Relaxed structures: Pnnm RuAs2(010) on Cm ScAl3N4(010) [wurtzite (11-20)]

7 cells of RuAs2(010) on 2 of ScAl3N4(010), with [100] along [001]; the film is strained by +3.0% and −3.4% in the plane and −0.2% along its normal. The learned potential PET-MAD placed the film on the substrate, for up to three pairs of terminations. DFT then relaxed up to 6 Å on each side of the interface, with the rest of the substrate held and the rest of the film rigid, and the same atoms of each slab alone.

The interface (72 Al, 112 As, 96 N, 56 Ru and 24 Sc atoms), relaxed in r2SCAN+rVV10:
360
Lattice="5.592 0 0 0.0007 20.2223 0 0 0 56" pbc="T T F"
Sc 2.716 4.989 6.673
Sc 2.717 15.1 6.673
N 4.553 9.406 6.754
N 4.553 19.517 6.754
N 2.857 1.934 7.039
N 4.642 4.471 6.957
N 2.779 6.927 7.034
N 2.858 12.045 7.039
N 4.642 14.582 6.957
N 2.779 17.038 7.034
Al 3.014 0.13 7.123
Al 3.014 10.241 7.123
Al 4.407 7.66 7.158
Al 4.408 17.771 7.158
Al 4.484 2.709 7.251
Al 4.484 12.82 7.251
Sc 0.026 10.06 8.349
Sc 0.026 20.172 8.349
N 1.727 4.414 8.368
Al 5.574 5.096 8.446
N 1.728 14.525 8.368
Al 5.574 15.207 8.446
N 0.006 2.033 8.545
Al 1.829 2.548 8.494
N 0.002 7.06 8.502
Al 1.869 7.601 8.49
N 2.005 9.515 8.487
N 0.006 12.145 8.545
Al 1.83 12.659 8.494
N 0.002 17.171 8.502
Al 1.869 17.712 8.49
N 2.005 19.626 8.487
Sc 2.772 5.04 10.025
N 4.581 9.48 10.026
Sc 2.773 15.152 10.025
N 4.581 19.592 10.026
Al 2.841 0.035 10.094
N 2.82 2.008 10.098
Al 4.686 2.615 10.135
N 4.776 4.523 10.091
N 2.784 7.117 10.113
Al 4.636 7.603 10.119
Al 2.841 10.146 10.094
N 2.82 12.119 10.098
Al 4.686 12.726 10.135
N 4.776 14.634 10.091
N 2.784 17.228 10.113
Al 4.636 17.714 10.119
Sc 0.001 -0.002 11.68
N 0.002 2.079 11.68
Al 1.863 2.544 11.68
N 1.758 4.414 11.68
Al 0.037 5.108 11.68
N 0.039 7.068 11.679
Al 1.907 7.681 11.68
N 1.998 9.583 11.679
Sc 0.002 10.11 11.68
N 0.003 12.19 11.68
Al 1.863 12.656 11.68
N 1.758 14.525 11.68
Al 0.037 15.219 11.68
N 0.04 17.179 11.679
Al 1.907 17.792 11.68
N 1.998 19.694 11.679
Al 2.833 0.052 13.28
N 2.835 2.012 13.28
Al 4.702 2.625 13.28
N 4.794 4.527 13.28
Sc 2.797 5.054 13.28
N 2.799 7.134 13.28
Al 4.659 7.6 13.28
N 4.554 9.47 13.28
Al 2.833 10.163 13.28
N 2.835 12.123 13.28
Al 4.703 12.736 13.28
N 4.794 14.639 13.28
Sc 2.798 15.165 13.28
N 2.799 17.245 13.28
Al 4.659 17.711 13.28
N 4.555 19.581 13.28
Sc 0.001 -0.002 14.881
N 0.002 2.079 14.881
Al 1.863 2.544 14.881
N 1.758 4.414 14.881
Al 0.037 5.108 14.881
N 0.039 7.068 14.881
Al 1.907 7.681 14.881
N 1.998 9.583 14.881
Sc 0.002 10.11 14.881
N 0.003 12.19 14.881
Al 1.863 12.656 14.881
N 1.758 14.525 14.881
Al 0.037 15.219 14.881
N 0.04 17.179 14.881
Al 1.907 17.792 14.881
N 1.998 19.694 14.881
Al 2.833 0.052 16.482
N 2.835 2.012 16.482
Al 4.702 2.625 16.482
N 4.794 4.527 16.482
Sc 2.797 5.054 16.482
N 2.799 7.134 16.482
Al 4.659 7.6 16.482
N 4.554 9.47 16.482
Al 2.833 10.163 16.482
N 2.835 12.123 16.482
Al 4.703 12.736 16.482
N 4.794 14.639 16.482
Sc 2.798 15.165 16.482
N 2.799 17.245 16.482
Al 4.659 17.711 16.482
N 4.555 19.581 16.482
Sc 0.001 -0.002 18.082
N 0.002 2.079 18.082
Al 1.863 2.544 18.082
N 1.758 4.414 18.082
Al 0.037 5.108 18.082
N 0.039 7.068 18.082
Al 1.907 7.681 18.082
N 1.998 9.583 18.082
Sc 0.002 10.11 18.082
N 0.003 12.19 18.082
Al 1.863 12.656 18.082
N 1.758 14.525 18.082
Al 0.037 15.219 18.082
N 0.04 17.179 18.082
Al 1.907 17.792 18.082
N 1.998 19.694 18.082
Al 2.849 0.072 19.629
N 2.813 7.116 19.645
N 2.8 17.195 19.639
N 2.828 2.038 19.657
Al 4.697 2.613 19.682
N 4.802 4.526 19.706
Sc 2.8 5.033 19.712
Al 4.665 7.598 19.67
N 4.576 9.481 19.715
Al 2.841 10.154 19.691
N 2.824 12.122 19.684
Al 4.7 12.72 19.688
N 4.793 14.625 19.707
Sc 2.79 15.132 19.712
Al 4.642 17.73 19.677
N 4.579 19.607 19.723
N 1.941 19.657 21.088
Al 1.81 2.563 21.217
Al 1.92 7.636 21.224
Al 1.857 17.776 21.172
N 5.562 2.058 21.281
Al 0.044 5.103 21.321
N 0.053 7.066 21.251
N 2.02 9.554 21.312
N 5.574 12.154 21.285
Al 1.834 12.639 21.259
Al 0.023 15.209 21.323
N 5.574 17.172 21.289
N 1.785 4.435 21.365
Sc 0.016 10.074 21.353
N 1.76 14.512 21.369
Sc 5.572 20.177 21.434
Al 2.687 0.065 22.681
N 2.763 2.002 22.76
N 2.846 7.021 22.755
N 2.705 17.166 22.769
Al 4.625 2.594 22.88
Al 4.669 7.553 22.853
Al 2.878 10.152 22.893
N 2.795 12.106 22.857
Al 4.669 12.636 22.925
Al 4.518 17.716 22.883
N 4.319 19.555 22.94
N 4.825 4.515 22.958
N 4.587 9.436 22.989
N 4.798 14.55 22.956
Sc 2.801 15.142 22.977
Sc 2.815 4.94 23.051
N 1.429 19.737 23.858
Al 1.589 17.939 24.077
Al 1.609 2.237 24.24
Al 1.856 7.582 24.203
Al 1.669 12.644 24.297
N 5.406 1.973 24.43
N 0.106 7.075 24.355
N 0.009 11.886 24.382
N 5.529 17.119 24.385
N 2.088 9.44 24.488
Al 5.571 15.297 24.506
Al 0.021 5.128 24.648
Sc 5.261 20.191 24.623
N 1.813 4.084 24.718
Sc 5.59 9.853 24.714
N 1.729 14.59 24.701
As 2.735 0.95 26.145
As 2.877 6.627 26.195
As 2.941 9.56 26.223
As 2.742 15.174 26.236
As 2.766 18.183 26.187
As 2.771 3.861 26.303
As 2.843 12.383 26.317
Ru 4.609 2.285 26.94
Ru 4.738 7.884 26.878
Ru 4.61 16.78 26.864
Ru 4.635 5.139 26.986
Ru 4.73 11.252 26.976
Ru 4.619 13.945 27.033
Ru 4.464 19.626 27.085
As 0.908 9.546 27.69
As 0.83 0.867 27.779
As 0.844 3.765 27.817
As 0.964 6.609 27.769
As 0.841 15.337 27.806
As 0.816 18.233 27.775
As 0.952 12.48 27.855
As 3.779 8.077 29.144
As 3.715 2.323 29.181
As 3.789 10.994 29.212
As 3.712 16.778 29.157
As 3.743 5.2 29.257
As 3.756 13.913 29.263
As 3.696 19.675 29.308
Ru 1.857 0.878 30.039
Ru 1.875 3.761 30.046
Ru 1.905 6.658 30.034
Ru 1.936 9.552 29.977
Ru 1.891 15.344 30.021
Ru 1.857 18.209 30.035
Ru 1.908 12.444 30.059
As 0.032 2.327 30.845
As 0.079 8.101 30.826
As 0.035 16.772 30.835
As 0.059 5.215 30.881
As 0.099 10.98 30.859
As 0.083 13.893 30.884
As 0.058 19.666 30.887
As 2.842 0.889 32.289
As 2.843 3.778 32.289
As 2.843 6.666 32.289
As 2.843 9.555 32.289
As 2.843 12.444 32.289
As 2.843 15.333 32.289
As 2.843 18.222 32.289
Ru 4.689 2.321 33.112
Ru 4.689 5.21 33.112
Ru 4.689 8.099 33.112
Ru 4.689 10.988 33.112
Ru 4.689 13.876 33.112
Ru 4.69 16.765 33.112
Ru 4.69 19.654 33.112
As 0.944 0.875 33.932
As 0.944 3.764 33.932
As 0.944 6.653 33.932
As 0.945 9.542 33.932
As 0.945 12.431 33.932
As 0.945 15.32 33.932
As 0.945 18.209 33.932
As 3.738 2.321 35.379
As 3.738 5.21 35.379
As 3.738 8.099 35.379
As 3.738 10.988 35.379
As 3.738 13.877 35.379
As 3.738 16.765 35.379
As 3.738 19.654 35.379
Ru 1.892 0.874 36.201
Ru 1.892 3.763 36.201
Ru 1.892 6.652 36.201
Ru 1.893 9.541 36.201
Ru 1.893 12.43 36.201
Ru 1.893 15.319 36.201
Ru 1.893 18.208 36.201
As 0.043 2.327 37.023
As 0.043 5.216 37.023
As 0.043 8.104 37.023
As 0.044 10.993 37.023
As 0.044 13.882 37.023
As 0.044 16.771 37.023
As 0.044 19.66 37.023
As 2.842 0.889 38.47
As 2.843 3.778 38.47
As 2.843 6.666 38.47
As 2.843 9.555 38.47
As 2.843 12.444 38.47
As 2.843 15.333 38.47
As 2.843 18.222 38.47
Ru 4.689 2.321 39.293
Ru 4.689 5.21 39.293
Ru 4.689 8.099 39.293
Ru 4.689 10.988 39.293
Ru 4.689 13.876 39.293
Ru 4.69 16.765 39.293
Ru 4.69 19.654 39.293
As 0.944 0.875 40.113
As 0.944 3.764 40.113
As 0.944 6.653 40.113
As 0.945 9.542 40.113
As 0.945 12.431 40.113
As 0.945 15.32 40.113
As 0.945 18.209 40.113
As 3.738 2.321 41.56
As 3.738 5.21 41.56
As 3.738 8.099 41.56
As 3.738 10.988 41.56
As 3.738 13.877 41.56
As 3.738 16.765 41.56
As 3.738 19.654 41.56
Ru 1.892 0.874 42.382
Ru 1.892 3.763 42.382
Ru 1.892 6.652 42.382
Ru 1.893 9.541 42.382
Ru 1.893 12.43 42.382
Ru 1.893 15.319 42.382
Ru 1.893 18.208 42.382
As 0.043 2.327 43.204
As 0.043 5.216 43.204
As 0.043 8.104 43.204
As 0.044 10.993 43.204
As 0.044 13.882 43.204
As 0.044 16.771 43.204
As 0.044 19.66 43.204
As 2.858 0.88 44.634
As 2.858 3.769 44.634
As 2.858 6.658 44.634
As 2.858 9.547 44.634
As 2.858 12.436 44.634
As 2.858 15.325 44.634
As 2.859 18.214 44.634
Ru 4.68 2.323 45.461
Ru 4.68 5.212 45.461
Ru 4.68 8.101 45.461
Ru 4.68 10.99 45.461
Ru 4.68 13.879 45.461
Ru 4.68 16.768 45.461
Ru 4.68 19.657 45.461
As 0.934 0.879 46.254
As 0.934 3.768 46.254
As 0.935 6.657 46.254
As 0.935 9.546 46.254
As 0.935 12.435 46.254
As 0.935 15.324 46.254
As 0.935 18.212 46.254
As 3.71 2.325 47.744
As 3.71 5.214 47.744
As 3.71 8.102 47.744
As 3.71 10.991 47.744
As 3.71 13.88 47.744
As 3.71 16.769 47.744
As 3.71 19.658 47.744
Ru 1.813 0.877 48.429
Ru 1.813 3.766 48.429
Ru 1.813 6.655 48.429
Ru 1.813 9.543 48.429
Ru 1.813 12.432 48.429
Ru 1.813 15.321 48.429
Ru 1.813 18.21 48.429
As 0.044 2.327 49.383
As 0.044 5.216 49.383
As 0.044 8.105 49.383
As 0.044 10.994 49.383
As 0.044 13.883 49.383
As 0.044 16.771 49.383
As 0.044 19.66 49.383

The strained slab of Pnnm RuAs2(010) alone (112 As and 56 Ru atoms), relaxed in r2SCAN+rVV10:
168
Lattice="5.592 0 0 0.0007 20.2223 0 0 0 38.4" pbc="T T F"
As 2.912 0.861 7.535
As 2.912 3.749 7.535
As 2.912 6.638 7.535
As 2.913 9.527 7.535
As 2.913 12.416 7.535
As 2.913 15.305 7.535
As 2.913 18.194 7.536
Ru 4.66 2.305 8.54
Ru 4.66 5.194 8.54
Ru 4.66 8.083 8.54
Ru 4.66 10.972 8.54
Ru 4.66 13.861 8.54
Ru 4.66 16.749 8.54
Ru 4.66 19.638 8.54
As 0.991 0.861 9.186
As 0.991 3.749 9.186
As 0.991 6.638 9.186
As 0.991 9.527 9.186
As 0.992 12.416 9.186
As 0.992 15.305 9.186
As 0.992 18.194 9.186
As 3.767 2.305 10.677
As 3.767 5.194 10.677
As 3.767 8.083 10.677
As 3.767 10.972 10.677
As 3.767 13.861 10.677
As 3.767 16.75 10.677
As 3.767 19.639 10.677
Ru 1.927 0.861 11.485
Ru 1.927 3.75 11.485
Ru 1.927 6.639 11.485
Ru 1.927 9.528 11.485
Ru 1.927 12.417 11.485
Ru 1.927 15.306 11.485
Ru 1.927 18.195 11.485
As 0.103 2.304 12.305
As 0.103 5.193 12.305
As 0.103 8.082 12.305
As 0.103 10.971 12.305
As 0.103 13.86 12.305
As 0.103 16.749 12.305
As 0.104 19.638 12.305
As 2.876 0.867 13.742
As 2.876 3.756 13.742
As 2.876 6.645 13.742
As 2.876 9.534 13.742
As 2.876 12.423 13.742
As 2.876 15.312 13.742
As 2.877 18.201 13.742
Ru 4.723 2.3 14.566
Ru 4.723 5.189 14.566
Ru 4.723 8.077 14.566
Ru 4.723 10.966 14.566
Ru 4.723 13.855 14.566
Ru 4.723 16.744 14.566
Ru 4.723 19.633 14.566
As 0.978 0.854 15.386
As 0.978 3.743 15.386
As 0.978 6.632 15.386
As 0.978 9.521 15.386
As 0.978 12.41 15.386
As 0.978 15.299 15.386
As 0.978 18.188 15.386
As 3.771 2.3 16.832
As 3.771 5.189 16.832
As 3.771 8.078 16.832
As 3.772 10.966 16.832
As 3.772 13.855 16.832
As 3.772 16.744 16.832
As 3.772 19.633 16.832
Ru 1.926 0.853 17.654
Ru 1.926 3.742 17.654
Ru 1.926 6.631 17.654
Ru 1.926 9.52 17.654
Ru 1.926 12.409 17.654
Ru 1.926 15.298 17.654
Ru 1.926 18.186 17.654
As 0.077 2.305 18.476
As 0.077 5.194 18.476
As 0.077 8.083 18.476
As 0.077 10.972 18.476
As 0.077 13.861 18.476
As 0.077 16.75 18.476
As 0.077 19.639 18.476
As 2.876 0.867 19.923
As 2.876 3.756 19.923
As 2.876 6.645 19.923
As 2.876 9.534 19.923
As 2.876 12.423 19.923
As 2.876 15.312 19.923
As 2.877 18.201 19.923
Ru 4.723 2.3 20.747
Ru 4.723 5.189 20.747
Ru 4.723 8.077 20.747
Ru 4.723 10.966 20.747
Ru 4.723 13.855 20.747
Ru 4.723 16.744 20.747
Ru 4.723 19.633 20.747
As 0.978 0.854 21.567
As 0.978 3.743 21.567
As 0.978 6.632 21.567
As 0.978 9.521 21.567
As 0.978 12.41 21.567
As 0.978 15.299 21.567
As 0.978 18.188 21.567
As 3.771 2.3 23.013
As 3.771 5.189 23.013
As 3.771 8.078 23.013
As 3.772 10.966 23.013
As 3.772 13.855 23.013
As 3.772 16.744 23.013
As 3.772 19.633 23.013
Ru 1.926 0.853 23.835
Ru 1.926 3.742 23.835
Ru 1.926 6.631 23.835
Ru 1.926 9.52 23.835
Ru 1.926 12.409 23.835
Ru 1.926 15.298 23.835
Ru 1.926 18.186 23.835
As 0.077 2.305 24.657
As 0.077 5.194 24.657
As 0.077 8.083 24.657
As 0.077 10.972 24.657
As 0.077 13.861 24.657
As 0.077 16.75 24.657
As 0.077 19.639 24.657
As 2.891 0.859 26.088
As 2.892 3.748 26.088
As 2.892 6.637 26.088
As 2.892 9.526 26.088
As 2.892 12.415 26.088
As 2.892 15.304 26.088
As 2.892 18.192 26.088
Ru 4.713 2.302 26.914
Ru 4.713 5.191 26.914
Ru 4.714 8.08 26.914
Ru 4.714 10.969 26.914
Ru 4.714 13.857 26.914
Ru 4.714 16.746 26.914
Ru 4.714 19.635 26.914
As 0.968 0.858 27.707
As 0.968 3.747 27.707
As 0.968 6.636 27.707
As 0.968 9.525 27.707
As 0.968 12.414 27.707
As 0.968 15.302 27.707
As 0.968 18.191 27.707
As 3.743 2.304 29.197
As 3.743 5.192 29.197
As 3.743 8.081 29.197
As 3.743 10.97 29.197
As 3.744 13.859 29.197
As 3.744 16.748 29.197
As 3.744 19.637 29.197
Ru 1.846 0.856 29.882
Ru 1.846 3.744 29.882
Ru 1.846 6.633 29.882
Ru 1.847 9.522 29.882
Ru 1.847 12.411 29.882
Ru 1.847 15.3 29.882
Ru 1.847 18.189 29.882
As 0.077 2.306 30.836
As 0.077 5.195 30.836
As 0.078 8.084 30.836
As 0.078 10.972 30.836
As 0.078 13.861 30.836
As 0.078 16.75 30.836
As 0.078 19.639 30.836
